Relaxed point defects in MgB2C2 (I4/mcm)

Each is one defect in a periodic cell, named by the atoms that it adds and removes. Nearby atoms may have rearranged, and its site needn't be the most stable one. Unless it was free, the lattice is the bulk crystal's, which may come from another functional.

One interstitial B atom (B33C32Mg16, charge +3), relaxed in r2SCAN:
81
Lattice="5.2652 5.2652 -6.5756 5.2652 5.2652 6.5756 5.2652 -5.2652 -6.5756" pbc="T T T"
Mg 10.469 0.056 -11.44
C 8.76 -0.842 -9.895
B 8.608 0.722 -9.863
C 9.655 1.808 -9.756
B 11.239 1.926 -9.76
Mg 7.892 -2.375 -8.218
Mg 10.523 -0.002 -8.22
Mg 7.889 2.374 -8.223
Mg 13.156 2.641 -8.22
C 7.088 4.455 -6.948
B 5.994 3.361 -6.771
C 6.134 1.809 -6.695
B 8.61 -0.723 -6.574
B 7.181 0.725 -6.574
C 12.318 4.4 -6.556
B 8.65 4.513 -6.607
B 13.89 4.56 -6.579
C 7.032 -0.84 -6.543
C 8.759 0.842 -6.539
B 5.965 -1.907 -6.381
B 9.824 1.911 -6.377
B 11.258 3.33 -6.381
C 6.112 -3.476 -6.296
C 11.394 1.766 -6.284
C 9.68 3.48 -6.278
Mg 10.47 -0.051 -5.001
Mg 5.322 0.052 -5.003
Mg 7.835 -2.578 -4.86
Mg 7.957 2.577 -4.86
Mg 10.586 5.207 -4.862
C 4.417 1.786 -3.594
C 6.129 3.501 -3.588
C 9.658 7.027 -3.598
B 5.993 1.936 -3.488
B 4.559 3.355 -3.493
B 11.229 7.171 -3.491
C 8.738 -0.868 -3.308
B 7.166 -0.707 -3.281
B 8.623 0.704 -3.284
B 3.384 0.753 -3.272
C 7.051 0.865 -3.304
B 12.447 4.539 -3.286
B 7.18 4.553 -3.252
B 8.608 5.975 -3.256
C 12.294 6.103 -3.315
C 6.082 -1.756 -3.178
C 9.707 1.754 -3.188
B 9.815 3.337 -3.187
C 11.399 3.455 -3.176
B 4.53 -1.906 -3.1
B 11.259 1.904 -3.103
C 8.752 4.406 -3.132
C 7.036 6.122 -3.129
C 3.438 -0.808 -2.938
B 2.624 -0.001 -1.655
Mg 5.508 0.001 -1.644
Mg 10.275 0 -1.644
Mg 7.892 2.624 -1.646
Mg 10.528 5.265 -1.644
C 3.439 0.808 -0.369
B 4.532 1.905 -0.199
C 7.037 4.409 -0.161
C 8.751 6.123 -0.159
C 6.084 1.758 -0.117
B 5.974 3.34 -0.109
C 4.39 3.456 -0.119
B 9.816 7.192 -0.105
C 9.707 8.775 -0.106
B 7.165 0.707 -0.007
B 1.877 0.753 -0.037
C 8.737 0.866 0.023
B 8.609 4.555 -0.036
B 7.179 5.977 -0.039
B 9.796 1.939 0.191
C 9.66 3.502 0.298
Mg 7.839 2.576 1.57
Mg 7.955 7.953 1.57
C 6.109 3.473 2.996
B 4.53 3.325 3.088
B 7.14 4.51 3.309
C 7.088 6.074 3.641

C in place of one Mg atom (B32C33Mg15, charge +2), loosely relaxed in r2SCAN:
80
Lattice="5.2652 5.2652 -6.5756 5.2652 5.2652 6.5756 5.2652 -5.2652 -6.5756" pbc="T T T"
C 8.886 -0.788 -10.567
B 8.616 0.772 -10.012
B 11.241 1.901 -9.908
C 9.681 1.78 -9.698
Mg 13.029 2.515 -8.341
Mg 8 2.713 -8.177
B 13.775 4.48 -6.982
C 12.25 4.421 -6.916
C 6.156 -3.491 -6.65
C 6.993 -0.824 -6.66
B 11.229 3.336 -6.665
B 5.962 -1.939 -6.641
B 8.602 -0.729 -6.617
C 11.401 1.779 -6.601
C 7.085 4.41 -6.641
B 8.647 4.526 -6.56
B 7.156 0.734 -6.532
C 8.732 0.837 -6.535
B 9.809 1.891 -6.508
B 6.054 3.365 -6.459
C 9.69 3.453 -6.451
C 6.101 1.833 -6.388
C 14.463 4.651 -5.376
Mg 7.85 -2.669 -4.929
Mg 5.3 -0.092 -4.891
Mg 10.461 -0.056 -4.916
Mg 7.927 2.603 -4.889
Mg 10.382 5.25 -4.917
B 12.447 4.615 -3.567
C 12.342 6.128 -3.462
C 6.119 -1.783 -3.326
C 3.51 -0.822 -3.319
C 8.759 -0.821 -3.302
B 7.177 -0.695 -3.343
B 3.363 0.748 -3.29
C 7.034 0.886 -3.325
B 4.598 3.372 -3.329
C 11.483 3.485 -3.315
C 8.786 4.438 -3.325
B 7.177 4.594 -3.329
B 8.645 6.011 -3.276
C 7.086 6.144 -3.332
B 4.557 -1.91 -3.219
B 8.622 0.76 -3.231
B 11.262 1.917 -3.248
B 9.856 3.378 -3.227
B 11.274 7.196 -3.197
C 9.698 1.823 -3.109
C 4.377 1.859 -3.061
B 5.975 1.976 -3.111
C 6.122 3.536 -3.059
C 9.714 7.062 -3.092
Mg 5.287 0.069 -1.657
Mg 7.902 2.849 -1.665
Mg 5.423 5.369 -1.68
Mg 10.5 5.339 -1.579
Mg 2.626 2.518 -1.538
B 1.94 0.692 0.038
B 4.588 1.902 0.039
C 9.63 3.373 0.036
C 4.408 3.467 0.04
B 7.196 5.976 0.026
B 7.186 0.655 0.067
C 3.536 0.822 0.054
C 6.19 1.793 0.064
B 9.878 1.809 0.125
B 5.991 3.36 0.068
C 7.051 4.431 0.059
B 8.622 4.51 0.082
C 8.778 6.111 0.096
B 9.821 7.196 0.246
C 9.644 8.845 0.248
C 8.833 0.621 0.339
Mg 7.869 2.692 1.667
Mg 7.715 7.699 1.661
C 7.049 6.107 3.218
B 7.201 4.549 3.29
B 4.557 3.371 3.426
C 6.149 3.482 3.455
Mg 5.474 5.327 4.96

C in place of one Mg atom (B32C33Mg15, charge -2), loosely relaxed in r2SCAN:
80
Lattice="5.2652 5.2652 -6.5756 5.2652 5.2652 6.5756 5.2652 -5.2652 -6.5756" pbc="T T T"
B 11.326 1.775 -10.311
B 8.638 0.685 -9.955
C 9.667 1.778 -10.025
C 8.752 -0.878 -9.838
Mg 10.496 0.144 -8.444
Mg 7.907 2.597 -8.229
Mg 12.994 2.587 -8.229
C 7.005 -0.905 -6.726
B 8.589 -0.759 -6.687
B 7.129 0.68 -6.688
C 8.699 0.804 -6.717
C 12.272 4.391 -6.723
B 13.859 4.542 -6.713
C 5.978 -3.502 -6.609
B 5.872 -1.877 -6.627
C 6.052 1.725 -6.626
B 9.757 1.873 -6.567
B 5.941 3.309 -6.561
B 11.22 3.319 -6.551
B 8.588 4.5 -6.577
C 11.321 1.759 -6.51
C 9.65 3.438 -6.53
C 7.037 4.337 -6.522
C 6.353 -3.835 -5.261
Mg 5.246 0.051 -4.895
Mg 7.825 2.729 -4.902
Mg 10.502 5.264 -4.937
C 6.126 -1.807 -3.469
B 4.57 -1.949 -3.361
B 7.181 -0.748 -3.368
C 9.691 1.765 -3.433
B 11.262 1.884 -3.351
C 11.394 3.446 -3.438
C 8.769 -0.861 -3.344
B 8.635 0.704 -3.327
C 7.065 0.824 -3.304
C 4.432 1.775 -3.286
B 9.822 3.329 -3.341
B 4.586 3.355 -3.273
B 12.46 4.505 -3.299
C 12.312 6.075 -3.294
C 9.683 7.03 -3.31
B 11.259 7.142 -3.297
C 3.511 -0.859 -3.21
B 3.372 0.705 -3.225
B 6.01 1.898 -3.247
C 6.156 3.452 -3.161
C 8.788 4.391 -3.069
B 7.203 4.555 -3.07
B 8.606 5.965 -3.104
C 7.077 6.094 -2.889
Mg 5.215 -0.098 -1.653
Mg 7.824 2.606 -1.671
Mg 10.522 5.25 -1.675
Mg 2.676 2.528 -1.643
C 8.673 0.849 -0.245
B 7.127 0.696 -0.126
B 9.656 1.959 -0.101
C 9.637 8.715 -0.101
C 3.471 0.795 -0.006
C 6.086 1.765 0.024
B 4.519 1.861 0.013
C 4.377 3.436 0.043
C 9.601 3.498 -0.006
B 9.741 7.161 -0.035
B 5.953 3.335 0.057
B 8.547 4.567 0.131
B 7.119 5.97 0.121
B 1.879 0.659 0.239
C 6.999 4.404 0.197
C 8.684 6.114 0.175
Mg 7.983 7.966 1.634
Mg 7.887 2.587 1.665
Mg 2.918 2.749 1.715
Mg 5.258 5.25 1.656
B 4.572 3.342 3.332
C 6.14 3.447 3.339
B 7.197 4.526 3.386
C 7.054 6.09 3.439
Mg 5.358 5.207 5.096

C in place of one Mg atom (B32C33Mg15, charge -4), loosely relaxed in r2SCAN:
80
Lattice="5.2652 5.2652 -6.5756 5.2652 5.2652 6.5756 5.2652 -5.2652 -6.5756" pbc="T T T"
B 11.218 1.855 -10.388
B 8.541 0.719 -9.987
C 9.577 1.807 -10.023
C 8.676 -0.856 -9.906
Mg 10.417 0.184 -8.566
Mg 12.897 2.581 -8.327
Mg 7.765 -2.732 -8.213
Mg 7.908 2.567 -8.232
C 6.042 -3.59 -6.907
C 7.116 -0.916 -6.757
C 8.794 0.8 -6.813
B 8.669 -0.763 -6.731
B 7.21 0.642 -6.683
C 12.32 4.365 -6.661
B 13.908 4.498 -6.695
B 9.831 1.858 -6.604
C 6.151 1.725 -6.513
C 11.417 1.737 -6.532
B 6.011 3.325 -6.46
B 11.268 3.299 -6.543
C 9.701 3.416 -6.549
B 8.637 4.492 -6.539
B 6.1 -2.058 -6.425
C 7.089 4.375 -6.377
C 6.452 -3.384 -5.403
Mg 5.255 0.007 -4.878
Mg 7.833 2.724 -4.89
Mg 10.515 5.3 -4.909
C 9.618 1.793 -3.489
B 8.572 0.729 -3.35
B 11.187 1.891 -3.382
C 11.322 3.452 -3.376
B 4.488 -1.929 -3.289
C 6.038 -1.765 -3.315
C 8.699 -0.833 -3.346
B 7.101 -0.715 -3.319
B 3.299 0.717 -3.254
C 7.005 0.86 -3.287
C 4.355 1.791 -3.253
B 4.498 3.37 -3.258
B 9.748 3.351 -3.339
B 12.384 4.511 -3.301
C 12.219 6.077 -3.308
C 3.429 -0.839 -3.211
B 5.936 1.922 -3.205
C 9.604 7.066 -3.234
B 11.176 7.153 -3.204
C 6.068 3.467 -3.115
C 8.711 4.41 -3.112
B 7.118 4.562 -3.138
B 8.528 5.99 -3.143
C 6.987 6.1 -3.056
Mg 5.153 -0.136 -1.635
Mg 7.784 2.625 -1.646
Mg 10.513 5.078 -1.58
C 8.707 0.807 -0.238
B 9.759 1.853 -0.162
B 7.174 0.671 -0.083
C 3.539 0.783 -0.037
B 4.579 1.858 0.022
B 9.84 7.129 -0.007
C 9.698 8.686 -0.039
C 6.145 1.752 0.063
B 6.029 3.326 0.08
C 4.463 3.445 0.085
C 9.734 3.408 0.112
C 7.105 4.366 0.139
B 8.688 4.476 0.127
B 7.225 5.931 0.054
C 8.799 6.047 0.091
B 1.921 0.73 0.244
Mg 8.007 2.572 1.599
Mg 5.297 5.271 1.612
Mg 8 7.995 1.602
Mg 2.972 2.832 1.669
C 6.976 6.086 3.323
B 4.497 3.371 3.401
B 7.125 4.525 3.367
C 6.066 3.457 3.471
Mg 5.38 5.118 5.157

C in place of one Mg atom (B32C33Mg15, charge +1, atomic moments summing to 0.6 μB), loosely relaxed in r2SCAN:
80
Lattice="5.2652 5.2652 -6.5756 5.2652 5.2652 6.5756 5.2652 -5.2652 -6.5756" pbc="T T T"
C 8.817 -0.815 -10.559
B 8.613 0.753 -10.006
B 11.234 1.906 -9.896
C 9.67 1.778 -9.698
Mg 13.047 2.547 -8.318
Mg 7.997 2.693 -8.177
B 13.778 4.468 -6.851
C 12.246 4.428 -6.797
C 7.109 4.411 -6.653
C 6.175 -3.482 -6.649
B 5.978 -1.933 -6.635
C 7.014 -0.826 -6.649
B 8.615 -0.733 -6.628
C 8.743 0.83 -6.552
C 11.403 1.784 -6.589
B 11.226 3.344 -6.61
B 8.655 4.522 -6.564
B 7.168 0.731 -6.534
B 9.812 1.884 -6.51
B 6.056 3.377 -6.489
C 6.118 1.83 -6.401
C 9.684 3.441 -6.444
C 14.513 4.686 -5.382
Mg 7.863 -2.661 -4.923
Mg 5.289 -0.084 -4.899
Mg 10.466 -0.051 -4.919
Mg 12.981 2.486 -4.907
Mg 7.905 2.633 -4.894
Mg 10.401 5.238 -4.922
B 12.446 4.57 -3.57
C 8.748 -0.832 -3.376
B 7.168 -0.701 -3.356
C 12.331 6.108 -3.438
C 6.106 -1.781 -3.298
C 3.497 -0.823 -3.33
B 3.35 0.75 -3.294
B 8.606 0.744 -3.256
C 7.018 0.877 -3.332
B 4.578 3.384 -3.339
C 8.765 4.434 -3.323
B 7.165 4.596 -3.338
B 8.637 6.009 -3.27
C 7.08 6.152 -3.325
B 4.543 -1.911 -3.208
B 11.244 1.913 -3.232
B 9.83 3.369 -3.191
C 11.435 3.484 -3.25
B 11.272 7.187 -3.196
C 9.679 1.804 -3.095
C 4.371 1.858 -3.07
B 5.964 1.972 -3.123
C 6.11 3.534 -3.086
C 9.71 7.058 -3.106
Mg 7.883 2.832 -1.664
Mg 5.412 5.365 -1.698
Mg 5.316 0.056 -1.649
Mg 2.62 2.517 -1.552
Mg 10.536 5.307 -1.607
B 1.954 0.694 0.025
C 3.554 0.823 0.041
C 6.206 1.813 0.047
B 4.604 1.903 0.02
B 6.004 3.375 0.045
C 9.651 3.39 0.03
C 4.422 3.466 0.013
C 7.063 4.443 0.034
B 7.203 5.988 0.021
B 7.206 0.684 0.097
B 9.893 1.821 0.117
B 8.635 4.517 0.063
C 8.786 6.116 0.08
B 9.833 7.195 0.224
C 9.705 8.843 0.214
C 8.842 0.672 0.344
Mg 7.88 2.676 1.664
C 7.036 6.107 3.21
B 7.187 4.55 3.281
B 4.545 3.367 3.393
C 6.135 3.482 3.441
Mg 5.431 5.293 5.008

C in place of one Mg atom (B32C33Mg15, charge -3, atomic moments summing to 0.6 μB), loosely relaxed in r2SCAN:
80
Lattice="5.2652 5.2652 -6.5756 5.2652 5.2652 6.5756 5.2652 -5.2652 -6.5756" pbc="T T T"
B 11.287 1.816 -10.312
C 9.629 1.798 -10
B 8.595 0.71 -9.95
C 8.72 -0.859 -9.848
Mg 10.459 0.167 -8.487
Mg 12.962 2.604 -8.26
Mg 7.913 2.598 -8.235
C 6.027 -3.499 -6.716
B 5.938 -1.915 -6.684
C 7.04 -0.896 -6.706
B 8.619 -0.769 -6.687
B 7.161 0.673 -6.66
C 8.736 0.794 -6.711
C 12.293 4.376 -6.688
B 13.882 4.517 -6.685
C 6.084 1.722 -6.604
B 9.791 1.859 -6.563
B 5.969 3.303 -6.553
B 8.614 4.481 -6.594
C 11.36 1.745 -6.503
B 11.241 3.307 -6.541
C 9.674 3.416 -6.535
C 7.063 4.33 -6.524
C 6.424 -3.785 -5.258
Mg 5.258 0.025 -4.898
Mg 7.817 2.74 -4.9
Mg 10.502 5.265 -4.941
C 6.088 -1.775 -3.395
C 9.664 1.782 -3.443
B 11.232 1.894 -3.358
C 11.365 3.453 -3.427
B 4.534 -1.931 -3.326
C 8.738 -0.84 -3.345
B 7.145 -0.72 -3.346
B 8.61 0.724 -3.337
C 7.043 0.853 -3.307
C 4.405 1.791 -3.288
B 9.793 3.345 -3.349
B 4.549 3.371 -3.264
B 12.429 4.51 -3.3
C 12.266 6.077 -3.301
C 9.647 7.051 -3.296
B 11.222 7.155 -3.287
C 3.477 -0.84 -3.218
B 3.345 0.72 -3.239
B 5.984 1.923 -3.242
C 6.121 3.472 -3.149
C 8.759 4.408 -3.094
B 7.173 4.567 -3.078
B 8.573 5.983 -3.111
C 7.043 6.105 -2.903
Mg 5.204 -0.104 -1.653
Mg 7.839 2.608 -1.661
Mg 10.503 5.237 -1.658
Mg 2.603 2.483 -1.594
C 8.691 0.821 -0.21
B 7.151 0.684 -0.111
B 9.717 1.895 -0.131
C 9.656 8.692 -0.085
C 3.514 0.77 -0.04
B 4.547 1.845 -0.001
C 6.114 1.759 0.006
C 4.403 3.423 0.048
C 9.643 3.458 -0.046
B 9.772 7.14 -0.027
B 5.978 3.325 0.056
B 8.594 4.525 0.121
B 7.158 5.946 0.12
B 1.909 0.665 0.246
C 7.036 4.382 0.205
C 8.725 6.079 0.16
Mg 7.929 2.566 1.642
Mg 7.991 7.968 1.639
Mg 2.898 2.777 1.705
Mg 5.262 5.239 1.653
B 4.536 3.361 3.345
C 6.105 3.46 3.354
B 7.168 4.531 3.372
C 7.024 6.095 3.408
Mg 5.384 5.201 5.149

Mg in place of one C atom (B32C31Mg17, charge +2), loosely relaxed in r2SCAN:
80
Lattice="5.2652 5.2652 -6.5756 5.2652 5.2652 6.5756 5.2652 -5.2652 -6.5756" pbc="T T T"
C 8.713 -0.855 -9.947
B 8.627 0.728 -9.897
B 11.247 1.926 -9.933
C 9.682 1.791 -9.816
Mg 13.193 2.697 -8.262
Mg 7.964 2.843 -8.232
Mg 7.457 -0.44 -8.063
B 5.931 -1.996 -7.073
C 11.452 1.821 -6.853
B 11.308 3.388 -6.824
C 9.738 3.542 -6.832
C 12.359 4.456 -6.715
C 6.123 -3.487 -6.575
B 9.931 2.026 -6.603
B 8.655 4.55 -6.562
B 13.927 4.533 -6.611
C 6.185 1.633 -6.497
B 6.03 3.253 -6.507
C 7.089 4.346 -6.442
B 7.408 0.749 -6.16
B 8.651 -0.493 -6.149
C 8.901 1 -6.13
Mg 7.806 -2.639 -4.967
Mg 5.247 -0.086 -4.959
Mg 10.512 5.298 -5.004
Mg 5.229 5.208 -4.908
Mg 7.87 2.697 -4.82
C 11.361 3.464 -3.777
B 12.408 4.52 -3.645
C 6.119 -1.773 -3.468
B 11.249 1.926 -3.499
B 9.821 3.357 -3.506
B 4.549 -1.913 -3.356
C 3.471 -0.863 -3.376
B 3.364 0.692 -3.391
C 9.69 1.8 -3.382
C 8.742 4.423 -3.372
B 8.591 5.999 -3.39
C 7.03 6.11 -3.39
C 12.3 6.083 -3.394
B 7.191 -0.697 -3.318
B 7.16 4.552 -3.282
C 8.761 -0.829 -3.199
B 8.636 0.739 -3.202
C 7.063 0.869 -3.199
C 4.409 1.771 -3.203
B 5.983 1.919 -3.18
B 4.513 3.337 -3.204
C 9.656 7.051 -3.184
B 11.231 7.152 -3.2
C 6.091 3.491 -3.112
Mg 5.309 0.029 -1.684
Mg 2.604 2.127 -1.651
Mg 5.487 5.337 -1.66
Mg 7.864 2.609 -1.614
Mg 10.014 5.244 -1.639
B 7.162 0.753 -0.035
C 8.762 0.861 -0.015
C 9.68 3.492 -0.029
B 7.185 6.003 0.048
C 9.728 8.688 0.033
B 1.893 0.667 0.096
C 3.452 0.852 0.063
C 6.062 1.824 0.068
B 9.826 1.933 0.053
B 4.479 1.969 0.08
B 5.905 3.388 0.116
B 8.581 4.522 0.124
C 8.752 6.08 0.147
B 9.854 7.11 0.067
C 4.288 3.554 0.154
C 6.991 4.439 0.168
Mg 7.935 7.873 1.577
Mg 7.832 2.597 1.664
Mg 5.318 5.222 1.768
C 7.045 6.109 3.22
B 7.173 4.531 3.308
B 4.543 3.351 3.409
C 6.12 3.456 3.486
Mg 5.241 5.227 4.964

Mg in place of one C atom (B32C31Mg17, charge +4), loosely relaxed in r2SCAN:
80
Lattice="5.2652 5.2652 -6.5756 5.2652 5.2652 6.5756 5.2652 -5.2652 -6.5756" pbc="T T T"
C 8.733 -0.85 -10.158
B 8.643 0.738 -10.108
B 11.243 1.925 -9.902
C 9.683 1.784 -9.795
Mg 13.153 2.734 -8.25
Mg 7.616 -0.235 -8.236
Mg 7.98 2.91 -8.248
C 11.428 1.814 -6.761
C 6.137 1.597 -6.66
B 11.31 3.382 -6.694
C 9.733 3.513 -6.703
C 6.175 -3.507 -6.616
B 5.823 -2.081 -6.616
B 9.891 1.978 -6.595
B 6.016 3.238 -6.613
C 12.368 4.445 -6.573
B 13.942 4.544 -6.582
C 7.084 4.319 -6.455
B 8.653 4.529 -6.519
B 8.63 -0.584 -6.28
B 7.325 0.734 -6.269
C 8.825 0.922 -6.244
Mg 10.482 5.323 -4.983
Mg 5.204 0.025 -4.857
Mg 5.286 5.107 -4.923
Mg 7.992 2.695 -4.846
B 12.409 4.52 -3.681
C 12.32 6.109 -3.59
C 3.465 -0.864 -3.401
B 7.184 -0.693 -3.38
B 3.353 0.695 -3.375
C 8.738 4.412 -3.381
B 8.587 5.985 -3.397
C 7.024 6.107 -3.442
B 4.543 -1.918 -3.305
C 6.114 -1.765 -3.342
C 8.762 -0.837 -3.331
B 8.63 0.733 -3.276
C 7.059 0.882 -3.332
B 7.159 4.545 -3.337
B 11.25 7.157 -3.254
C 4.403 1.772 -3.185
B 5.976 1.938 -3.2
B 11.257 1.931 -3.199
B 4.507 3.351 -3.232
B 9.812 3.363 -3.193
C 9.664 7.032 -3.211
C 9.698 1.801 -3.146
C 6.082 3.505 -3.111
C 11.401 3.521 -3.135
Mg 5.323 0.007 -1.659
Mg 2.678 2.158 -1.65
Mg 7.803 2.579 -1.655
Mg 5.554 5.357 -1.675
Mg 10.031 5.324 -1.646
C 9.728 8.688 -0.067
B 7.183 0.753 0.009
C 8.783 0.869 -0.006
C 6.072 1.815 -0.029
B 4.495 1.931 0.009
B 9.837 1.945 -0.021
B 5.902 3.366 0.014
C 4.264 3.503 0.017
C 9.66 3.541 -0.016
B 9.818 7.12 -0.005
B 1.916 0.633 0.107
C 3.463 0.825 0.092
C 6.974 4.43 0.134
B 8.548 4.547 0.149
B 7.166 5.998 0.079
C 8.729 6.092 0.181
Mg 7.976 7.852 1.598
Mg 2.665 2.586 1.71
Mg 7.764 2.658 1.667
Mg 5.306 5.287 1.727
C 7.04 6.113 3.21
B 7.162 4.542 3.254
B 4.543 3.337 3.359
C 6.114 3.459 3.43
Mg 5.194 5.184 4.9

Mg in place of one C atom (B32C31Mg17, charge +6), loosely relaxed in r2SCAN:
80
Lattice="5.2652 5.2652 -6.5756 5.2652 5.2652 6.5756 5.2652 -5.2652 -6.5756" pbc="T T T"
B 11.237 1.895 -10.176
C 9.66 1.75 -10.054
B 8.619 0.717 -9.563
C 8.793 -0.841 -9.164
Mg 10.858 0.414 -8.278
Mg 8.3 2.955 -8.285
B 8.985 -0.68 -7.551
B 7.233 1.058 -7.503
C 8.739 0.813 -7.043
C 7.04 4.33 -6.689
C 12.284 4.411 -6.663
C 6.138 1.593 -6.568
B 5.978 3.237 -6.585
B 8.609 4.516 -6.569
B 13.882 4.539 -6.606
C 6.146 -3.489 -6.484
B 9.75 1.852 -6.492
B 11.223 3.335 -6.5
C 11.346 1.763 -6.441
C 9.641 3.432 -6.403
B 5.753 -2.151 -5.789
Mg 7.891 -0.167 -5.406
Mg 5.267 5.153 -5.049
Mg 10.478 5.195 -4.966
Mg 4.923 0.167 -4.922
Mg 7.879 2.875 -4.889
C 6.085 -1.813 -4.159
B 4.526 -1.94 -3.61
C 6.073 3.529 -3.451
B 7.101 -0.789 -3.396
C 4.349 1.84 -3.436
C 9.659 1.751 -3.364
B 5.932 1.935 -3.424
C 9.748 6.965 -3.45
C 3.552 -0.832 -3.254
B 11.235 1.905 -3.268
B 9.788 3.318 -3.26
C 8.689 -0.934 -3.241
B 3.332 0.736 -3.247
B 8.588 0.676 -3.173
C 6.976 0.791 -3.221
B 4.536 3.361 -3.19
C 11.399 3.508 -3.214
B 7.153 4.576 -3.225
B 8.649 5.946 -3.224
C 7.08 6.188 -3.228
B 11.266 7.168 -3.181
C 8.71 4.382 -3.131
B 12.438 4.552 -2.834
C 12.325 6.164 -2.56
Mg 7.815 2.617 -1.658
Mg 5.291 0.131 -1.591
Mg 2.533 2.377 -1.611
Mg 10.286 5.12 -1.591
Mg 8.018 7.917 -1.588
C 3.464 0.806 -0.06
B 4.502 1.918 -0.065
B 9.841 1.941 -0.06
C 6.964 4.428 -0.079
B 9.82 7.144 -0.052
B 1.887 0.641 -0.024
B 7.162 0.731 -0.032
C 8.753 0.85 -0.044
C 6.075 1.809 0.002
B 5.875 3.363 -0.026
C 4.212 3.483 -0.034
B 8.548 4.526 0.01
B 7.158 5.986 0.001
C 8.727 6.091 -0.038
C 9.681 8.703 0.03
C 9.669 3.505 0.107
Mg 7.78 2.658 1.526
Mg 2.785 2.22 1.643
Mg 7.855 7.838 1.606
Mg 5.568 5.275 1.707
B 4.562 3.285 3.135
C 6.158 3.44 3.128
B 7.206 4.521 3.334
C 7.033 6.084 3.413
Mg 5.253 5.167 4.916

Mg in place of one C atom (B32C31Mg17, charge +3, atomic moments summing to 0.6 μB), loosely relaxed in r2SCAN:
80
Lattice="5.2652 5.2652 -6.5756 5.2652 5.2652 6.5756 5.2652 -5.2652 -6.5756" pbc="T T T"
C 8.722 -0.848 -9.959
B 11.247 1.928 -9.962
B 8.637 0.736 -9.926
C 9.688 1.799 -9.855
Mg 13.186 2.705 -8.254
Mg 7.981 2.863 -8.248
Mg 7.506 -0.375 -8.089
B 5.89 -2.02 -6.979
C 11.445 1.822 -6.848
B 11.312 3.389 -6.787
C 9.741 3.536 -6.814
C 6.148 -3.499 -6.648
B 9.92 2.012 -6.618
B 8.658 4.54 -6.55
C 12.367 4.455 -6.63
B 13.939 4.54 -6.582
C 6.166 1.62 -6.522
B 6.03 3.249 -6.526
C 7.091 4.337 -6.444
B 8.647 -0.522 -6.177
B 7.383 0.747 -6.183
C 8.878 0.978 -6.173
Mg 10.512 5.292 -4.986
Mg 7.85 -2.65 -4.93
Mg 5.233 -0.042 -4.921
Mg 5.242 5.176 -4.898
Mg 7.896 2.694 -4.827
C 11.363 3.464 -3.621
B 12.414 4.527 -3.616
C 6.124 -1.77 -3.474
B 4.555 -1.91 -3.376
C 3.472 -0.866 -3.394
B 3.362 0.688 -3.399
C 9.685 1.795 -3.353
B 11.244 1.909 -3.44
B 9.807 3.355 -3.443
C 8.732 4.422 -3.379
B 8.586 5.995 -3.406
C 7.026 6.109 -3.425
C 12.31 6.095 -3.401
B 7.189 -0.697 -3.314
B 7.155 4.551 -3.303
C 8.758 -0.835 -3.199
B 8.628 0.732 -3.2
C 7.059 0.868 -3.193
C 4.404 1.77 -3.206
B 5.979 1.92 -3.181
B 4.515 3.339 -3.207
C 9.651 7.049 -3.192
B 11.231 7.154 -3.208
C 6.091 3.489 -3.113
Mg 5.31 0.019 -1.677
Mg 2.668 2.103 -1.663
Mg 5.506 5.349 -1.678
Mg 9.985 5.313 -1.653
Mg 7.822 2.607 -1.623
C 9.667 3.52 -0.087
B 7.172 0.757 0.002
C 8.776 0.87 -0.007
B 9.839 1.948 -0.016
C 9.734 8.693 0.026
B 1.905 0.655 0.088
C 3.461 0.84 0.079
C 6.067 1.822 0.064
B 4.487 1.956 0.083
B 5.904 3.38 0.101
C 4.281 3.536 0.137
B 8.565 4.536 0.12
B 7.175 6.004 0.054
B 9.84 7.118 0.069
C 6.984 4.44 0.157
C 8.739 6.089 0.164
Mg 7.936 7.88 1.594
Mg 7.808 2.609 1.678
Mg 5.311 5.238 1.76
C 7.045 6.098 3.216
B 7.171 4.529 3.292
B 4.542 3.348 3.4
C 6.119 3.452 3.471
Mg 5.233 5.194 4.945

Mg in place of one C atom (B32C31Mg17, charge +5, atomic moments summing to 0.5 μB), loosely relaxed in r2SCAN:
80
Lattice="5.2652 5.2652 -6.5756 5.2652 5.2652 6.5756 5.2652 -5.2652 -6.5756" pbc="T T T"
B 11.239 1.903 -10.175
C 9.664 1.761 -10.072
B 8.625 0.733 -9.592
C 8.793 -0.819 -9.209
Mg 10.836 0.39 -8.259
Mg 8.291 2.927 -8.274
B 8.921 -0.672 -7.567
B 7.234 1.012 -7.502
C 8.769 0.845 -7.067
C 7.043 4.329 -6.713
C 12.283 4.407 -6.674
C 6.144 1.612 -6.556
B 5.987 3.232 -6.584
B 8.61 4.515 -6.573
B 13.882 4.525 -6.599
C 6.125 -3.514 -6.47
B 9.768 1.861 -6.502
B 11.227 3.333 -6.483
C 11.361 1.766 -6.409
C 9.647 3.44 -6.384
B 5.788 -2.124 -5.825
Mg 7.82 -0.19 -5.496
Mg 5.254 5.156 -5.041
Mg 10.464 5.202 -4.951
Mg 4.915 0.167 -4.921
Mg 7.878 2.862 -4.899
C 6.088 -1.809 -4.157
B 4.532 -1.933 -3.613
C 9.752 6.973 -3.454
B 7.106 -0.784 -3.422
C 4.353 1.847 -3.424
B 5.935 1.934 -3.422
C 6.081 3.527 -3.446
C 8.692 -0.93 -3.278
C 9.657 1.757 -3.345
C 3.556 -0.828 -3.239
B 3.336 0.746 -3.228
B 8.59 0.678 -3.207
C 6.98 0.792 -3.24
B 11.235 1.908 -3.246
B 9.787 3.322 -3.238
B 4.539 3.374 -3.194
C 11.391 3.502 -3.171
B 7.156 4.579 -3.219
B 8.657 5.953 -3.209
C 7.08 6.194 -3.209
B 11.276 7.172 -3.189
C 8.712 4.39 -3.128
B 12.434 4.556 -2.819
C 12.335 6.171 -2.589
Mg 7.826 2.605 -1.653
Mg 5.291 0.13 -1.592
Mg 2.497 2.414 -1.567
Mg 8.029 7.909 -1.585
Mg 10.327 5.075 -1.548
B 4.495 1.923 -0.075
C 4.241 3.48 -0.096
C 6.965 4.425 -0.076
C 8.732 6.08 -0.059
B 1.882 0.635 -0.023
B 7.155 0.725 -0.024
C 3.459 0.807 -0.048
C 8.746 0.834 -0.039
C 6.075 1.803 0.007
B 9.825 1.921 -0.034
B 5.877 3.365 -0.04
B 8.549 4.514 0.007
B 7.165 5.984 0.001
B 9.828 7.129 -0.038
C 9.652 3.484 0.119
C 9.679 8.693 0.055
Mg 7.776 2.66 1.525
Mg 2.784 2.221 1.642
Mg 7.862 7.836 1.625
Mg 5.548 5.288 1.702
B 4.565 3.292 3.122
C 6.16 3.449 3.122
B 7.209 4.528 3.338
C 7.038 6.091 3.418
Mg 5.252 5.181 4.924
